Relaxed surfaces of CuInTeS (Cc)

Miller indices refer to the conventional cell with roughly a = 8.3 Å, b = 8.3 Å, c = 7.2 Å, beta = 125.6°. A slab's termination, or an adsorbate's site, needn't be the most stable one. Unless it was free, the lattice is the bulk crystal's, which may come from another functional.

A (110) slab (6 Cu, 6 In, 6 S and 6 Te atoms), relaxed in r2SCAN+rVV10 with the first 10 atoms held:
24
Lattice="5.8399 0 0 2.9126 6.5491 0 0 0 29.3069" pbc="T T F"
Te 5.139 2.886 11.676
Cu 0.789 0.882 12.4
S 8.218 5.599 12.774
Cu 3.378 3.653 13.414
S 2.229 1.744 13.944
In 6.626 6.351 14.568
Te 4.918 4.31 15.404
In 6.796 2.353 16.024
Te 5.139 0.289 16.906
Cu 3.702 4.834 17.631
S 5.136 1.701 7.326
Cu 6.61 3.114 7.949
Cu 3.029 6.522 8.437
S 2.302 4.402 8.739
In 3.811 2.386 9.27
Te 2.018 0.384 10.124
In 6.773 4.962 10.805
S 2.35 3.002 18.024
Cu 3.464 1.133 18.699
S 5.288 5.653 19.064
In 6.595 3.619 19.898
In 3.429 6.048 20.599
Te 4.799 1.725 20.838
Te 2.294 4.134 22.134

A (010) slab (6 Cu, 6 In, 6 S and 6 Te atoms), relaxed in r2SCAN+rVV10:
24
Lattice="7.1675 0 0 2.4214 6.7583 0 0 0 24.972" pbc="T T F"
Te 5.927 4.29 7.047
S 1.396 0.583 7.221
In 8.164 2.86 7.795
Cu 5.786 6.706 7.999
Cu 7.224 0.248 9.008
S 4.983 0.782 9.271
In 4.884 3.308 9.438
Te 2.356 4.444 9.598
Te 1.194 0.981 11.306
In 6.19 6.635 11.314
S 6.092 4.127 11.512
Cu 8.313 3.554 11.723
Cu 4.729 3.554 13.249
S 2.508 4.127 13.46
Te 4.778 0.981 13.666
In 2.606 6.635 13.658
Te 5.939 4.444 15.374
In 1.301 3.308 15.534
S 1.399 0.782 15.701
Cu 3.64 0.248 15.964
Cu 9.37 6.706 16.973
In 4.58 2.86 17.177
S 4.979 0.583 17.751
Te 2.343 4.29 17.925

A (11-1) slab (6 Cu, 6 In, 6 S and 6 Te atoms), relaxed in r2SCAN+rVV10 with the first 10 atoms held:
24
Lattice="5.8399 0 0 -2.9267 6.5554 0 0 0 29.5805" pbc="T T F"
Te -0.701 5.003 11.96
Cu 0.465 0.297 12.395
Te 2.005 2.28 13.071
Cu 0.789 4.373 13.995
S 2.229 6.123 14.238
In 3.883 1.595 15.006
S -0.534 3.566 15.682
In -2.126 5.451 16.164
Te 2.226 1.055 17.185
Cu 0.465 2.904 17.621
Te -0.635 6.328 7.452
Cu 3.613 4.661 8.204
Cu 1.096 1.348 9.027
S 2.107 3.421 9.092
In 0.819 5.577 9.671
S 5.272 0.919 10.447
In 3.727 2.84 10.955
Te 2.029 4.879 18.319
Cu 3.642 0.382 19.266
S -0.748 2.163 19.44
In 3.873 4.237 20.343
In 1.224 1.679 20.857
S -0.492 6.124 21.011
Te 2.301 3.531 22.497

A (20-1) slab (6 Cu, 6 In, 6 S and 6 Te atoms), relaxed in r2SCAN+rVV10 with the first 8 atoms held:
24
Lattice="7.1735 0 0 -2.4189 6.7534 0 0 0 25.0182" pbc="T T F"
In 1.711 2.44 11.299
S -0.696 6.671 11.341
Te 4.263 3.5 11.617
Cu 4.293 6.1 11.654
S 5.437 0.093 13.405
In 0.64 6.006 13.364
Cu 5.238 2.342 13.719
Te 0.502 3.246 13.681
Te 2.138 0.177 7.066
S 4.136 3.338 7.313
In 4.65 5.7 7.795
Cu 2.145 2.535 8
In 5.457 2.554 9.261
S 0.603 3.517 9.284
Cu 0.249 5.84 9.365
Te 2.797 6.592 9.61
S 4.015 3.265 15.468
In 4.069 5.784 15.45
Te 1.856 0.167 15.689
Cu 1.803 2.791 15.923
In 5.81 2.413 16.96
Cu 0.883 5.424 17.066
S 0.673 3.386 17.78
Te 2.965 6.587 17.894

A (22-3) slab (10 Cu, 10 In, 10 S and 10 Te atoms), relaxed in r2SCAN+rVV10 with the first 8 atoms held:
40
Lattice="5.8399 0 0 -0.013 16.564 0 0 0 22.9624" pbc="T T F"
In 0.801 4.452 11.306
S 2.23 14.826 11.335
In 0.97 0.428 11.424
S 2.393 2.512 11.444
Cu 0.466 8.716 11.424
Te 2.006 10.811 11.44
Te 2.227 6.823 11.594
Cu 0.79 13.088 11.656
Te 2.482 2.826 7.048
Te 2.154 6.748 7.022
S 2.459 14.95 7.166
S 2.247 10.702 7.257
In 1.281 0.517 7.657
In 1.376 12.903 7.921
Cu 1.031 4.664 7.968
Cu 1.173 8.888 7.961
In 3.781 6.597 9.192
Te 4.937 0.48 9.336
S 5.117 4.457 9.325
In 3.741 10.52 9.26
Cu 3.31 14.948 9.299
Cu 3.556 2.733 9.415
S 5.312 8.631 9.39
Te 5.033 13.003 9.549
S 5.058 8.598 13.38
S 5.246 12.902 13.426
Te 4.935 4.602 13.546
In 3.867 10.846 13.542
Te 5.155 0.625 13.647
Cu 3.273 2.497 13.575
In 3.604 14.854 13.554
Cu 3.602 6.865 13.8
In 1.286 8.477 14.737
Cu 1.037 12.888 14.903
In 1.391 4.344 15.04
Cu 1.38 0.548 15.119
S 2.489 2.345 15.707
S 2.384 6.523 15.729
Te 2.231 10.834 15.814
Te 2.215 14.858 15.898
